Relaxed surfaces of CuNi2O4 (Fd-3m)

Miller indices refer to the conventional cell with roughly a = 8.3 Å. A slab's termination, or an adsorbate's site, needn't be the most stable one. Unless it was free, the lattice is the bulk crystal's, which may come from another functional.

A (100) slab (8 Cu, 16 Ni and 32 O atoms, net moment 8.5 μB), relaxed in RPBE:
56
Lattice="8.2897 0 0 0 8.2897 0 0 0 22.4297" pbc="T T F"
Cu 7.254 1.036 7.703
O 2.248 0.187 7.999
O 3.97 1.886 7.999
O 6.404 4.32 7.999
O 8.103 6.042 7.999
Ni 4.101 0.005 8.165
Ni 2.116 2.068 8.165
O 0.196 2.268 8.157
Ni 8.285 4.188 8.165
Ni 6.222 6.174 8.165
O 6.021 8.094 8.157
O 1.921 3.994 8.257
O 4.296 6.368 8.257
Cu 5.129 3.161 8.795
Cu 1.088 7.201 8.795
O 1.924 2.215 10.195
O 0.142 3.997 10.195
Ni 2.072 4.144 10.152
O 4.02 4.27 10.162
O 2.198 6.092 10.162
Ni 4.146 6.218 10.152
O 6.075 6.365 10.195
O 4.293 8.147 10.195
O 8.147 0.143 10.331
O 6.36 1.93 10.331
Ni 0.008 2.081 10.261
Ni 6.209 8.281 10.261
Cu 3.109 1.036 11.215
Cu 7.254 5.181 11.215
O 2.215 4.288 12.099
O 4.002 6.074 12.099
O 4.287 2.22 12.235
O 6.069 4.003 12.235
Ni 4.153 4.137 12.169
Ni 2.064 6.226 12.169
O 0.148 6.36 12.235
O 1.93 8.142 12.235
O 6.342 0.125 12.268
O 8.165 1.947 12.268
Ni 6.216 2.073 12.277
Ni 0.001 8.289 12.277
Cu 0.984 3.056 13.634
Cu 5.233 7.306 13.634
O 6.066 2.224 14.172
O 0.151 8.139 14.172
Ni 2.077 0.043 14.265
Ni 4.14 2.029 14.265
O 4.341 3.949 14.272
Ni 6.261 4.15 14.265
Ni 8.246 6.212 14.265
O 1.876 6.413 14.272
O 3.958 0.175 14.431
O 2.259 1.897 14.431
O 8.114 4.332 14.431
O 6.393 6.031 14.431
Cu 3.109 5.181 14.726

A (100) slab with H added as an adsorbate (8 Cu, 1 H, 16 Ni and 32 O atoms, net moment 9.3 μB), relaxed in RPBE with the first 29 atoms held:
57
Lattice="8.2897 0 0 0 8.2897 0 0 0 22.4297" pbc="T T F"
Cu 7.254 1.036 6.453
O 2.248 0.187 6.749
O 3.97 1.886 6.749
O 6.404 4.32 6.749
O 8.103 6.042 6.749
Ni 4.101 0.005 6.915
Ni 2.116 2.068 6.915
O 0.196 2.268 6.907
Ni 8.285 4.188 6.915
Ni 6.222 6.174 6.915
O 6.021 8.094 6.907
O 1.921 3.994 7.007
O 4.296 6.368 7.007
Cu 5.129 3.161 7.545
Cu 1.088 7.201 7.545
O 1.924 2.215 8.945
O 0.142 3.997 8.945
Ni 2.072 4.144 8.902
O 4.02 4.27 8.912
O 2.198 6.092 8.912
Ni 4.146 6.218 8.902
O 6.075 6.365 8.945
O 4.293 8.147 8.945
Ni 0.008 2.081 9.011
Ni 6.209 8.281 9.011
O 8.147 0.143 9.081
O 6.36 1.93 9.081
Cu 3.109 1.036 9.965
Cu 7.254 5.181 9.965
Ni 4.163 4.127 10.939
O 2.213 4.281 10.863
O 4.009 6.076 10.863
Ni 2.056 6.234 10.949
Ni 8.281 0.008 11.005
O 6.345 0.121 11.019
O 8.168 1.945 11.019
Ni 6.225 2.065 11.028
O 4.297 2.211 11.009
O 6.079 3.993 11.009
O 0.134 6.371 11.03
O 1.919 8.156 11.03
Cu 1.09 3.104 12.299
Cu 5.186 7.2 12.299
O 6.121 2.169 12.942
Ni 4.194 2.007 13.049
Ni 6.283 4.096 13.049
O 0.11 8.18 13.003
Ni 2.143 0.072 13.061
O 4.369 3.92 13.109
Ni 8.218 6.146 13.061
O 1.868 6.421 13.098
O 4.004 0.142 13.192
O 2.319 1.916 13.208
O 8.148 4.286 13.192
O 6.374 5.971 13.208
H 7.764 0.526 13.394
Cu 3.118 5.172 13.485

A (100) slab (8 Cu, 16 Ni and 32 O atoms, net moment 9 μB), relaxed in RPBE with the first 29 atoms held:
56
Lattice="8.2897 0 0 0 8.2897 0 0 0 22.4297" pbc="T T F"
Cu 7.254 1.036 6.453
O 2.248 0.187 6.749
O 3.97 1.886 6.749
O 6.404 4.32 6.749
O 8.103 6.042 6.749
Ni 4.101 0.005 6.915
Ni 2.116 2.068 6.915
O 0.196 2.268 6.907
Ni 8.285 4.188 6.915
Ni 6.222 6.174 6.915
O 6.021 8.094 6.907
O 1.921 3.994 7.007
O 4.296 6.368 7.007
Cu 5.129 3.161 7.545
Cu 1.088 7.201 7.545
O 1.924 2.215 8.945
O 0.142 3.997 8.945
Ni 2.072 4.144 8.902
O 4.02 4.27 8.912
O 2.198 6.092 8.912
Ni 4.146 6.218 8.902
O 6.075 6.365 8.945
O 4.293 8.147 8.945
Ni 0.008 2.081 9.011
Ni 6.209 8.281 9.011
O 8.147 0.143 9.081
O 6.36 1.93 9.081
Cu 3.109 1.036 9.965
Cu 7.254 5.181 9.965
O 2.204 4.292 10.838
O 3.991 6.079 10.829
Ni 4.141 4.151 10.885
Ni 2.069 6.221 10.927
O 6.338 0.138 11.035
O 8.158 1.957 11.014
Ni 6.206 2.088 11.023
O 4.28 2.234 10.955
O 6.059 4.015 10.952
O 0.172 6.345 11.072
O 1.953 8.12 11.069
Ni 0.007 8.288 11.053
Cu 0.926 3.102 12.41
Cu 5.236 7.41 12.455
O 6.011 2.295 12.918
O 4.254 4.051 12.865
O 0.128 8.178 12.944
Ni 4.088 2.094 12.986
Ni 6.215 4.217 12.979
Ni 2.044 0.068 13.107
O 2.224 1.94 13.138
Ni 8.241 6.261 13.112
O 8.064 4.359 13.236
O 6.369 6.079 13.154
O 3.946 0.248 13.253
Cu 3.024 5.284 13.407
O 1.769 6.54 13.64

A (100) slab (6 Cu, 12 Ni and 24 O atoms, net moment 6 μB), relaxed in r2SCAN with the first 21 atoms held:
42
Lattice="5.7364 0 0 0 5.7364 0 0 0 25.3955" pbc="T T F"
O 4.302 1.191 5.927
O 4.302 4.545 5.927
Ni 2.883 0 6.064
Ni 5.722 0 6.064
O 1.434 1.218 6.133
O 1.434 4.518 6.133
Cu 4.302 2.868 6.716
O 0.192 0 8.037
O 2.676 0 8.037
Ni 1.434 1.433 7.982
O 0.159 2.868 8.005
O 2.709 2.868 8.005
Ni 1.434 4.303 7.982
Cu 4.302 0 9.036
O 1.434 1.577 9.876
O 1.434 4.16 9.876
Ni 0 2.868 9.977
Ni 2.868 2.868 9.977
O 4.302 1.577 10.078
O 4.302 4.16 10.078
Cu 1.434 0 10.991
O 3.034 2.868 11.949
O 5.571 2.868 11.949
Ni 4.302 1.435 12.04
Ni 4.302 4.301 12.04
O 3.032 0 12.1
O 5.573 0 12.1
Cu 1.434 2.868 13.002
O 4.302 1.278 14.029
O 4.302 4.459 14.029
Ni 0.011 0 14.056
Ni 2.857 0 14.056
O 1.434 1.264 14.082
O 1.434 4.472 14.082
Cu 4.302 2.868 15.261
O 0.262 0 16.103
O 2.606 0 16.103
Ni 1.434 1.488 16.061
Ni 1.434 4.248 16.061
O 0.217 2.868 16.176
O 2.651 2.868 16.176
Cu 4.302 0 16.548

A (100) slab (6 Cu, 12 Ni and 24 O atoms, net moment 6 μB), relaxed in r2SCAN with the first 21 atoms held:
42
Lattice="5.7364 0 0 0 5.7364 0 0 0 25.3955" pbc="T T F"
Cu 4.302 0 6.368
O 0.215 2.868 6.73
O 2.653 2.868 6.73
O 0.26 0 6.818
O 2.609 0 6.818
Ni 1.434 1.49 6.848
Ni 1.434 4.247 6.848
Cu 4.302 2.868 7.657
O 1.434 1.266 8.82
O 1.434 4.47 8.82
Ni 0.01 0 8.854
Ni 2.858 0 8.854
O 4.302 1.284 8.895
O 4.302 4.453 8.895
Cu 1.434 2.868 9.876
O 3.011 0 10.789
O 5.594 0 10.789
Ni 4.302 1.434 10.89
Ni 4.302 4.302 10.89
O 3.011 2.868 10.991
O 5.594 2.868 10.991
Cu 1.434 0 11.913
O 4.302 1.609 12.863
O 4.302 4.128 12.863
Ni 2.874 2.868 12.959
Ni 5.73 2.868 12.959
O 1.434 1.601 13.057
O 1.434 4.136 13.057
Cu 4.302 0 13.868
O 0.193 0 14.882
O 2.675 0 14.882
O 0.162 2.868 14.948
O 2.706 2.868 14.948
Ni 1.434 1.435 14.95
Ni 1.434 4.301 14.95
Cu 4.302 2.868 16.215
O 1.434 1.214 16.796
O 1.434 4.522 16.796
Ni 2.883 0 16.859
Ni 5.721 0 16.859
O 4.302 1.189 16.998
O 4.302 4.547 16.998

A (100) slab with H added as an adsorbate (12 Cu, 1 H, 24 Ni and 48 O atoms, net moment 13 μB), relaxed in r2SCAN with the first 42 atoms held:
85
Lattice="5.7364 5.7364 0 -5.7364 5.7364 0 0 0 25.3955" pbc="T T F"
Cu -1.434 5.736 6.368
Cu 4.302 5.736 6.368
O 0.215 2.868 6.73
O 2.653 2.868 6.73
O 0.215 8.605 6.73
O 2.653 8.605 6.73
Ni 1.434 1.49 6.848
Ni 1.434 4.247 6.848
O -5.477 5.736 6.818
O -3.128 5.736 6.818
O 0.26 5.736 6.818
O 2.609 5.736 6.818
Ni 1.434 7.226 6.848
Ni 1.434 9.983 6.848
Cu -1.434 2.868 7.657
Cu -1.434 8.605 7.657
O -4.302 4.47 8.82
O 1.434 4.47 8.82
O -4.302 7.003 8.82
O 1.434 7.003 8.82
O -1.434 4.453 8.895
O 4.302 4.453 8.895
Ni -5.726 5.736 8.854
Ni -2.878 5.736 8.854
Ni 0.01 5.736 8.854
Ni 2.858 5.736 8.854
O -1.434 7.02 8.895
O 4.302 7.02 8.895
Cu 1.434 2.868 9.876
Cu 1.434 8.605 9.876
O -2.726 5.736 10.789
O -0.143 5.736 10.789
O 3.011 5.736 10.789
O 5.594 5.736 10.789
Ni -1.434 1.434 10.89
Ni -1.434 4.302 10.89
Ni 4.302 4.302 10.89
Ni -1.434 7.17 10.89
O -2.726 2.868 10.991
O -0.143 2.868 10.991
O -2.726 8.605 10.991
O -0.143 8.605 10.991
Cu -4.302 5.714 11.908
Cu 1.434 5.747 11.904
O -1.429 1.613 12.863
Ni -0.001 2.868 12.932
O -1.428 4.141 12.852
O 1.434 4.108 12.939
O -1.439 7.349 12.863
Ni -2.867 8.604 12.932
O -1.441 9.877 12.852
O 1.434 1.584 13.037
Ni -2.861 2.866 12.968
Ni -0.007 8.602 12.968
O 1.434 7.318 13.09
O 1.434 9.865 13.07
Cu -1.414 5.738 13.883
Cu 4.282 5.738 13.883
Ni 1.434 1.439 14.922
O 0.147 2.856 14.893
O 2.721 2.856 14.893
Ni 1.434 4.287 14.936
O -5.549 5.747 14.888
O -3.056 5.747 14.888
Ni -4.302 4.311 14.961
O 0.183 5.728 14.956
O 2.685 5.728 14.956
Ni 1.434 7.164 14.988
O 0.168 8.608 14.964
O 2.7 8.608 14.964
Cu -1.461 2.901 16.183
Cu -1.407 8.637 16.183
O -4.302 4.566 16.811
O 1.434 6.942 16.839
O -4.302 7.021 16.786
Ni -0.001 0.044 16.869
Ni -2.867 5.781 16.869
Ni -0.061 5.759 16.918
Ni 2.93 5.759 16.918
O 1.434 4.493 17.005
O -1.467 4.571 17.034
O 4.335 4.571 17.034
O -1.449 6.971 17.018
O 4.317 6.971 17.018
H 1.434 3.631 17.447

A (100) slab with H added as an adsorbate (12 Cu, 1 H, 24 Ni and 48 O atoms, net moment 13 μB), relaxed in r2SCAN with the first 42 atoms held:
85
Lattice="5.7364 5.7364 0 -5.7364 5.7364 0 0 0 25.3955" pbc="T T F"
Cu -1.434 5.736 6.368
Cu 4.302 5.736 6.368
O 0.215 2.868 6.73
O 2.653 2.868 6.73
O 0.215 8.605 6.73
O 2.653 8.605 6.73
Ni 1.434 1.49 6.848
Ni 1.434 4.247 6.848
O -5.477 5.736 6.818
O -3.128 5.736 6.818
O 0.26 5.736 6.818
O 2.609 5.736 6.818
Ni 1.434 7.226 6.848
Ni 1.434 9.983 6.848
Cu -1.434 2.868 7.657
Cu -1.434 8.605 7.657
O -4.302 4.47 8.82
O 1.434 4.47 8.82
O -4.302 7.003 8.82
O 1.434 7.003 8.82
O -1.434 4.453 8.895
O 4.302 4.453 8.895
Ni -5.726 5.736 8.854
Ni -2.878 5.736 8.854
Ni 0.01 5.736 8.854
Ni 2.858 5.736 8.854
O -1.434 7.02 8.895
O 4.302 7.02 8.895
Cu 1.434 2.868 9.876
Cu 1.434 8.605 9.876
O -2.726 5.736 10.789
O -0.143 5.736 10.789
O 3.011 5.736 10.789
O 5.594 5.736 10.789
Ni -1.434 1.434 10.89
Ni -1.434 4.302 10.89
Ni 4.302 4.302 10.89
Ni -1.434 7.17 10.89
O -2.726 2.868 10.991
O -0.143 2.868 10.991
O -2.726 8.605 10.991
O -0.143 8.605 10.991
Cu -4.303 5.732 11.917
Cu 1.435 5.733 11.917
O -1.434 9.869 12.849
O -1.434 1.604 12.857
Ni 2.861 2.867 12.947
O -1.434 4.134 12.864
O -1.434 7.341 12.853
Ni 0.007 8.604 12.948
Ni -2.854 2.869 12.966
Ni -0.014 2.869 12.966
O 1.41 1.591 13.067
O 1.418 4.142 13.073
O 1.458 7.327 13.068
O 1.45 9.878 13.073
Cu -1.434 5.742 13.88
Cu 4.302 5.731 13.871
O 2.685 2.863 14.923
O -5.567 5.716 14.928
O 2.699 5.717 14.928
O -3.055 5.753 14.912
O 0.187 5.754 14.912
O 0.184 8.6 14.923
Ni 1.413 1.43 14.958
O 0.143 2.869 14.966
Ni -4.289 4.304 14.97
Ni 1.421 4.304 14.969
Ni 1.456 7.167 14.958
O 2.725 8.606 14.966
Cu -1.435 8.411 15.909
Cu -1.433 2.868 16.242
O -4.292 4.542 16.836
O 1.425 4.543 16.835
O -4.308 6.971 16.814
O 1.44 6.971 16.814
Ni -5.717 5.752 16.909
Ni -2.842 5.752 16.896
Ni -0.026 5.752 16.896
Ni 2.85 5.752 16.908
O -1.434 4.552 17.04
O 4.303 6.914 17.043
O 4.302 4.454 17.113
O -1.434 6.944 17.091
H -1.435 9.796 17.996

A (100) slab with Cl added as an adsorbate (1 Cl, 12 Cu, 24 Ni and 48 O atoms, net moment 11 μB), relaxed in r2SCAN with the first 42 atoms held:
85
Lattice="5.7364 5.7364 0 -5.7364 5.7364 0 0 0 25.3955" pbc="T T F"
O -1.434 4.545 5.927
O 4.302 4.545 5.927
O -1.434 6.927 5.927
O 4.302 6.927 5.927
O -4.302 4.518 6.133
O 1.434 4.518 6.133
Ni -2.854 5.736 6.064
Ni -0.014 5.736 6.064
Ni 2.883 5.736 6.064
Ni 5.722 5.736 6.064
O -4.302 6.955 6.133
O 1.434 6.955 6.133
Cu -1.434 2.868 6.716
Cu -1.434 8.605 6.716
Ni 1.434 1.433 7.982
O 0.159 2.868 8.005
O 2.709 2.868 8.005
Ni -4.302 4.303 7.982
Ni 1.434 4.303 7.982
O -5.544 5.736 8.037
O -3.06 5.736 8.037
O 0.192 5.736 8.037
O 2.676 5.736 8.037
Ni 1.434 7.17 7.982
O 0.159 8.605 8.005
O 2.709 8.605 8.005
Cu -1.434 5.736 9.036
Cu 4.302 5.736 9.036
O 1.434 1.577 9.876
O 1.434 4.16 9.876
O 1.434 7.313 9.876
O 1.434 9.896 9.876
Ni -2.868 2.868 9.977
Ni 0 2.868 9.977
Ni 2.868 2.868 9.977
Ni 0 8.605 9.977
O -1.434 1.577 10.078
O -1.434 4.16 10.078
O -1.434 7.313 10.078
O -1.434 9.896 10.078
Cu -4.302 5.736 10.991
Cu 1.434 5.736 10.991
O -2.708 2.849 11.943
O -0.168 2.851 11.948
O -2.708 8.624 11.943
O -0.168 8.622 11.948
Ni 4.302 4.308 12.036
Ni 4.302 7.165 12.036
Ni -1.432 4.288 12.053
O 3.044 5.736 12.085
O 5.577 5.736 12.109
Ni -1.432 7.185 12.053
O -2.707 5.736 12.154
O -0.141 5.736 12.176
Cu 1.435 2.876 12.993
Cu 1.435 8.597 12.993
O 4.306 4.451 14.007
Ni -5.701 5.736 14.045
Ni -2.846 5.736 14.047
O 4.306 7.022 14.007
O -4.254 4.476 14.055
O -1.433 4.463 14.057
O 1.38 4.477 14.076
Ni -0.028 5.736 14.07
Ni 2.834 5.736 14.054
O -4.254 6.997 14.055
O -1.433 7.01 14.057
O 1.38 6.996 14.076
Cu -1.433 2.812 15.275
Cu -1.433 8.661 15.275
O -2.977 5.736 15.924
Ni -4.245 4.258 16.039
Ni 1.378 4.254 16.048
O 0.1 5.736 15.997
Ni -4.245 7.214 16.039
Ni 1.378 7.219 16.048
O -5.435 5.736 16.06
O 2.554 5.736 16.13
O 0.22 2.828 16.162
O 2.647 2.908 16.153
O 0.22 8.645 16.162
O 2.647 8.564 16.153
Cu 4.303 5.736 16.478
Cu -1.437 5.736 17.057
Cl -2.434 5.736 18.904

A (100) slab (12 Cu, 24 Ni and 48 O atoms, net moment 12 μB), relaxed in r2SCAN with the first 42 atoms held:
84
Lattice="5.7364 5.7364 0 -5.7364 5.7364 0 0 0 25.3955" pbc="T T F"
O -1.434 4.545 5.927
O 4.302 4.545 5.927
O -1.434 6.927 5.927
O 4.302 6.927 5.927
O -4.302 4.518 6.133
O 1.434 4.518 6.133
Ni -2.854 5.736 6.064
Ni -0.014 5.736 6.064
Ni 2.883 5.736 6.064
Ni 5.722 5.736 6.064
O -4.302 6.955 6.133
O 1.434 6.955 6.133
Cu -1.434 2.868 6.716
Cu -1.434 8.605 6.716
Ni 1.434 1.433 7.982
O 0.159 2.868 8.005
O 2.709 2.868 8.005
Ni -4.302 4.303 7.982
Ni 1.434 4.303 7.982
O -5.544 5.736 8.037
O -3.06 5.736 8.037
O 0.192 5.736 8.037
O 2.676 5.736 8.037
Ni 1.434 7.17 7.982
O 0.159 8.605 8.005
O 2.709 8.605 8.005
Cu -1.434 5.736 9.036
Cu 4.302 5.736 9.036
O 1.434 1.577 9.876
O 1.434 4.16 9.876
O 1.434 7.313 9.876
O 1.434 9.896 9.876
Ni -2.868 2.868 9.977
Ni 0 2.868 9.977
Ni 2.868 2.868 9.977
Ni 0 8.605 9.977
O -1.434 1.577 10.078
O -1.434 4.16 10.078
O -1.434 7.313 10.078
O -1.434 9.896 10.078
Cu -4.302 5.736 10.991
Cu 1.434 5.736 10.991
O -0.165 2.867 11.95
O -0.165 8.606 11.95
Ni -1.435 1.435 12.036
O -2.701 2.866 11.951
Ni -1.434 4.302 12.036
Ni 4.302 4.301 12.036
Ni -1.434 7.171 12.036
O -2.701 8.607 11.951
O -2.706 5.736 12.098
O -0.166 5.736 12.089
O 3.03 5.736 12.094
O 5.567 5.736 12.087
Cu 1.434 2.869 13.001
Cu 1.434 8.603 13.001
O -1.433 4.456 14.014
O 4.301 4.457 14.017
Ni -2.88 5.736 14.05
O -1.433 7.016 14.014
O 4.301 7.016 14.017
O -4.303 4.471 14.078
O 1.435 4.472 14.082
Ni -5.728 5.736 14.051
Ni 0.013 5.736 14.052
Ni 2.859 5.736 14.052
O -4.303 7.002 14.078
O 1.435 7.001 14.082
Cu -1.431 2.876 15.256
Cu -1.431 8.597 15.256
Ni 1.436 1.489 16.055
Ni 1.437 4.249 16.06
O -5.471 5.736 16.105
O -3.125 5.736 16.087
O 0.266 5.736 16.116
O 2.613 5.736 16.096
Ni 1.437 7.224 16.06
Ni 1.436 9.984 16.055
O 0.219 2.869 16.174
O 2.655 2.868 16.171
O 0.219 8.604 16.174
O 2.655 8.605 16.171
Cu -1.432 5.736 16.547
Cu 4.306 5.736 16.549
